Relaxed structures: R-3m PdCoO2(0001) on Pmc21 AlGaN2(100) [wurtzite (11-20)]

4 cells of PdCoO2(0001) on 1 of AlGaN2(100), with [10-10] along [001]; the film is strained by +4.3% and −3.5% in the plane and +0.1% along its normal. The learned potential PET-MAD placed the film on the substrate, for up to three pairs of terminations. DFT then relaxed up to 6 Å on each side of the interface, with the rest of the substrate held and the rest of the film rigid, and the same atoms of each slab alone.

The interface (12 Al, 8 Co, 12 Ga, 24 N, 16 O and 8 Pd atoms), relaxed in r2SCAN+rVV10:
80
Lattice="5.0877 0 0 0 5.4351 0 0 0 43.2" pbc="T T F"
N 0.616 0.947 7.094
N 3.158 4.485 7.094
Ga 2.424 0.736 7.274
Ga 4.968 4.695 7.273
Al 0.004 1.836 8.601
N 3.204 1.845 8.626
N 0.656 3.588 8.627
Al 2.545 3.597 8.6
Ga 2.541 0.906 10.227
N 0.579 0.953 10.204
N 3.122 4.481 10.203
Ga 5.083 4.528 10.227
N 3.194 1.85 11.777
Al 5.086 1.818 11.778
N 0.649 3.585 11.777
Al 2.541 3.617 11.778
N 0.58 0.944 13.346
Ga 2.542 0.915 13.346
N 3.124 4.491 13.346
Ga 5.086 4.52 13.346
Al 0 1.816 14.917
N 3.199 1.854 14.917
N 0.655 3.581 14.917
Al 2.544 3.619 14.917
N 0.58 0.944 16.487
Ga 2.542 0.915 16.487
N 3.124 4.491 16.487
Ga 5.086 4.52 16.487
Al 0 1.816 18.058
N 3.199 1.854 18.058
N 0.655 3.581 18.058
Al 2.544 3.619 18.058
N 0.591 0.939 19.619
Ga 2.549 0.915 19.631
Ga 0.005 4.52 19.631
N 3.135 4.496 19.619
Al 0.01 1.819 21.179
N 3.208 1.852 21.203
N 0.665 3.583 21.203
Al 2.554 3.617 21.179
N 0.619 0.918 22.721
N 3.163 4.518 22.721
Ga 2.556 0.909 22.789
Ga 0.012 4.528 22.789
Al 0.034 1.819 24.239
Al 2.578 3.617 24.24
N 3.283 1.903 24.269
N 0.739 3.534 24.269
Pd 0.718 0.719 26.28
Pd 3.207 1.939 26.333
Pd 0.663 3.498 26.333
Pd 3.262 4.718 26.28
O 0.659 0.674 28.45
O 3.202 2.031 28.384
O 0.658 3.406 28.384
O 3.203 4.763 28.45
Co 4.087 0.682 29.379
Co 1.534 2.042 29.361
Co 4.078 3.396 29.361
Co 1.543 4.756 29.379
O 2.413 0.69 30.332
O 4.97 2.047 30.328
O 2.426 3.39 30.328
O 4.957 4.748 30.332
Pd 2.405 0.681 32.321
Pd 4.948 2.04 32.321
Pd 2.405 3.399 32.321
Pd 4.948 4.758 32.321
O 2.391 0.683 34.288
O 4.935 2.042 34.288
O 2.391 3.401 34.288
O 4.935 4.76 34.288
Co 0.732 0.685 35.273
Co 3.275 2.044 35.273
Co 0.732 3.402 35.273
Co 3.275 4.761 35.273
O 4.142 0.686 36.143
O 1.598 2.045 36.143
O 4.142 3.404 36.143
O 1.598 4.762 36.143

The strained slab of R-3m PdCoO2(0001) alone (8 Co, 16 O and 8 Pd atoms), relaxed in r2SCAN+rVV10:
32
Lattice="5.0877 0 0 0 5.4351 0 0 0 23.04" pbc="T T F"
Pd 0.735 0.681 6.628
Pd 3.279 2.04 6.628
Pd 0.735 3.399 6.628
Pd 3.279 4.758 6.628
O 0.679 0.679 8.667
O 3.223 2.038 8.667
O 0.679 3.396 8.667
O 3.223 4.755 8.667
Co 4.102 0.679 9.623
Co 1.558 2.038 9.624
Co 4.102 3.396 9.623
Co 1.558 4.755 9.624
O 2.439 0.679 10.584
O 4.983 2.038 10.584
O 2.439 3.396 10.584
O 4.983 4.755 10.584
Pd 2.427 0.68 12.583
Pd 4.971 2.039 12.583
Pd 2.427 3.397 12.583
Pd 4.971 4.756 12.583
O 2.414 0.682 14.55
O 4.958 2.041 14.55
O 2.414 3.399 14.55
O 4.958 4.758 14.55
Co 0.754 0.683 15.536
Co 3.298 2.042 15.536
Co 0.754 3.401 15.536
Co 3.298 4.76 15.536
O 4.165 0.684 16.405
O 1.621 2.043 16.405
O 4.165 3.402 16.405
O 1.621 4.761 16.405

The interface (12 Al, 8 Co, 12 Ga, 24 N, 16 O and 8 Pd atoms), relaxed in r2SCAN+rVV10:
80
Lattice="5.0877 0 0 0 5.4351 0 0 0 43.2" pbc="T T F"
N 3.234 1.844 7.064
N 0.689 3.591 7.065
Al 4.994 1.993 7.276
Al 2.449 3.441 7.28
N 0.597 0.937 8.633
Ga 2.554 0.9 8.581
Ga 0.01 4.534 8.582
N 3.14 4.497 8.634
Al 0.003 1.819 10.223
N 3.195 1.841 10.199
N 0.65 3.593 10.199
Al 2.546 3.615 10.224
N 0.588 0.94 11.776
Ga 2.547 0.913 11.773
Ga 0.003 4.521 11.773
N 3.132 4.494 11.777
Al 0 1.816 13.342
N 3.199 1.854 13.342
N 0.655 3.581 13.342
Al 2.544 3.619 13.342
N 0.58 0.944 14.912
Ga 2.542 0.915 14.912
N 3.124 4.491 14.912
Ga 5.086 4.52 14.912
Al 0 1.816 16.483
N 3.199 1.854 16.483
N 0.655 3.581 16.483
Al 2.544 3.619 16.483
N 0.58 0.944 18.054
Ga 2.542 0.915 18.054
N 3.124 4.491 18.054
Ga 5.086 4.52 18.054
Al 5.087 1.815 19.627
N 3.196 1.853 19.62
N 0.652 3.583 19.621
Al 2.543 3.62 19.628
N 0.58 0.939 21.201
Ga 2.535 0.913 21.181
N 3.123 4.497 21.201
Ga 5.078 4.523 21.181
N 3.211 1.877 22.727
N 0.667 3.559 22.727
Al 5.082 1.819 22.784
Al 2.538 3.617 22.784
N 0.627 0.887 24.275
Ga 2.537 0.929 24.251
N 3.17 4.548 24.275
Ga 5.081 4.507 24.25
Pd 0.556 0.811 26.344
Pd 3.135 1.973 26.335
Pd 0.592 3.466 26.335
Pd 3.1 4.628 26.344
O 0.551 0.692 28.4
O 3.094 4.749 28.4
O 3.096 2.05 28.476
O 0.552 3.39 28.476
Co 3.972 0.679 29.381
Co 1.435 2.04 29.404
Co 3.978 3.401 29.404
Co 1.427 4.761 29.381
O 2.32 0.673 30.349
O 4.863 4.768 30.35
O 4.849 2.031 30.355
O 2.305 3.411 30.355
Pd 2.297 0.683 32.343
Pd 4.841 2.042 32.343
Pd 2.297 3.401 32.343
Pd 4.841 4.76 32.343
O 2.284 0.685 34.31
O 4.828 2.044 34.31
O 2.284 3.403 34.31
O 4.828 4.762 34.31
Co 0.624 0.687 35.295
Co 3.168 2.046 35.295
Co 0.624 3.404 35.295
Co 3.168 4.763 35.295
O 4.035 0.688 36.165
O 1.491 2.047 36.165
O 4.035 3.405 36.165
O 1.491 4.764 36.165

The interface (12 Al, 8 Co, 12 Ga, 24 N, 16 O and 8 Pd atoms), relaxed in r2SCAN+rVV10:
80
Lattice="5.0877 0 0 0 5.4351 0 0 0 43.2" pbc="T T F"
N 0.616 0.947 7.254
N 3.158 4.485 7.254
Ga 2.424 0.736 7.433
Ga 4.968 4.695 7.433
Al 0.004 1.836 8.761
N 3.204 1.845 8.786
N 0.656 3.588 8.787
Al 2.545 3.597 8.76
Ga 2.541 0.906 10.386
N 0.579 0.953 10.363
N 3.122 4.481 10.362
Ga 5.083 4.528 10.387
N 3.194 1.85 11.936
Al 5.086 1.818 11.938
N 0.649 3.585 11.937
Al 2.541 3.617 11.938
N 0.58 0.944 13.506
Ga 2.542 0.915 13.506
N 3.124 4.491 13.506
Ga 5.086 4.52 13.506
Al 0 1.816 15.076
N 3.199 1.854 15.076
N 0.655 3.581 15.076
Al 2.544 3.619 15.076
N 0.58 0.944 16.647
Ga 2.542 0.915 16.647
N 3.124 4.491 16.647
Ga 5.086 4.52 16.647
Al 0 1.816 18.218
N 3.199 1.854 18.218
N 0.655 3.581 18.218
Al 2.544 3.619 18.218
N 0.586 0.947 19.797
Ga 2.546 0.921 19.805
N 3.133 4.503 19.781
Ga 5.085 4.531 19.757
N 0.669 3.575 21.262
Al 2.545 3.625 21.347
Al 0.025 1.817 21.387
N 3.21 1.856 21.423
Ga 0.036 4.495 22.857
N 3.195 4.527 22.891
N 0.591 0.884 22.955
Ga 2.52 0.894 22.96
N 0.84 3.358 24.056
Al 2.556 3.651 24.376
Al 0.09 1.78 24.574
N 3.263 1.873 24.591
O 0.235 0.377 25.994
O 2.833 1.628 26.034
O 2.793 4.307 26.05
O 0.153 2.904 26.219
Co 3.685 0.255 27.037
Co 1.106 4.342 27.045
Co 1.081 1.618 27.14
Co 3.651 2.976 27.151
O 2.027 0.237 28.001
O 1.945 3 28.05
O 4.548 4.364 28.027
O 4.515 1.59 28.067
Pd 1.993 0.252 30.023
Pd 4.511 1.61 30.049
Pd 1.951 2.992 30.041
Pd 4.528 4.348 30.034
O 1.963 0.264 32.024
O 4.507 1.623 32.024
O 1.963 2.982 32.024
O 4.507 4.34 32.024
Co 0.302 0.264 32.977
Co 2.846 1.623 32.977
Co 0.302 2.982 32.977
Co 2.846 4.34 32.977
O 3.725 0.264 33.914
O 1.181 1.623 33.914
O 3.725 2.982 33.914
O 1.181 4.34 33.914
Pd 3.696 0.275 35.974
Pd 1.152 1.633 35.974
Pd 3.696 2.992 35.974
Pd 1.152 4.351 35.974

The strained slab of R-3m PdCoO2(0001) alone (8 Co, 16 O and 8 Pd atoms), relaxed in r2SCAN+rVV10:
32
Lattice="5.0877 0 0 0 5.4351 0 0 0 23.04" pbc="T T F"
O 0.259 0.282 6.615
O 2.803 1.641 6.615
O 0.259 3 6.615
O 2.803 4.359 6.615
Co 3.671 0.283 7.497
Co 1.127 1.641 7.497
Co 3.671 3 7.497
Co 1.127 4.359 7.497
O 2.012 0.283 8.482
O 4.556 1.641 8.482
O 2.012 3 8.482
O 4.556 4.359 8.482
Pd 1.996 0.282 10.458
Pd 4.54 1.641 10.458
Pd 1.996 3 10.458
Pd 4.54 4.359 10.458
O 1.986 0.281 12.457
O 4.53 1.64 12.457
O 1.986 2.999 12.457
O 4.53 4.357 12.457
Co 0.325 0.281 13.41
Co 2.869 1.64 13.41
Co 0.325 2.999 13.41
Co 2.869 4.358 13.41
O 3.748 0.281 14.347
O 1.204 1.64 14.347
O 3.748 2.999 14.347
O 1.204 4.358 14.347
Pd 3.719 0.292 16.407
Pd 1.175 1.651 16.407
Pd 3.719 3.009 16.407
Pd 1.175 4.368 16.407
